Relaxed crystal structures

AgCuIn2S4 (I-4), relaxed in r2SCAN:
{"group": "I-4", "cell": {"a": 5.671, "c": 11.362}, "sites": [["Ag", "2a", 0, 0, 0], ["Cu", "2c", 0, 0.5, 0.25], ["In", "2b", 0, 0, 0.5], ["In", "2d", 0, 0.5, 0.75], ["S", "8g", 0.2318, 0.2588, 0.3668]]}

CdInPS (R3m), relaxed in r2SCAN:
{"group": "R3m", "cell": {"a": 4.163, "c": 20.466}, "sites": [["In", "3a", 0, 0, 0], ["S", "3a", 0, 0, 0.124], ["Cd", "3a", 0, 0, 0.5035], ["P", "3a", 0, 0, 0.6276]]}

ZnInPS (R3m), relaxed in r2SCAN:
{"group": "R3m", "cell": {"a": 4.034, "c": 19.539}, "sites": [["In", "3a", 0, 0, 0], ["S", "3a", 0, 0, 0.1302], ["Zn", "3a", 0, 0, 0.5023], ["P", "3a", 0, 0, 0.6219]]}

CdInPS (P3m1), relaxed in r2SCAN:
{"group": "P3m1", "cell": {"a": 4.164, "c": 6.823}, "sites": [["In", "1b", "1/3", "2/3", 0], ["S", "1b", "1/3", "2/3", 0.3727], ["Cd", "1c", "2/3", "1/3", 0.5104], ["P", "1c", "2/3", "1/3", 0.8833]]}

CdInPS (Pmm2), relaxed in r2SCAN:
{"group": "Pmm2", "cell": {"a": 4.221, "b": 4.169, "c": 5.843}, "sites": [["In", "1a", 0, 0, 0], ["P", "1b", 0, 0.5, 0.2374], ["Cd", "1d", 0.5, 0.5, 0.4722], ["S", "1c", 0.5, 0, 0.7442]]}

Co3InSnS2 (R-3m), relaxed in r2SCAN:
{"group": "R-3m", "cell": {"a": 5.252, "c": 13.528}, "sites": [["Co", "9d", 0.5, 0, 0.5], ["Sn", "3b", 0, 0, 0.5], ["In", "3a", 0, 0, 0], ["S", "6c", 0, 0, 0.279]]}

In2SiS (P3m1), relaxed in r2SCAN:
{"group": "P3m1", "cell": {"a": 4.315, "c": 6.832}, "sites": [["In", "1b", "1/3", "2/3", 0], ["S", "1b", "1/3", "2/3", 0.3965], ["In", "1c", "2/3", "1/3", 0.5481], ["Si", "1c", "2/3", "1/3", 0.9243]]}

CdInPS (Pmn21), relaxed in r2SCAN:
{"group": "Pmn2_1", "cell": {"a": 4.158, "b": 7.229, "c": 6.817}, "sites": [["In", "2a", 0, 0.0766, 0], ["P", "2a", 0, 0.0826, 0.3719], ["Cd", "2a", 0, 0.4097, 0.5061], ["S", "2a", 0, 0.412, 0.886]]}
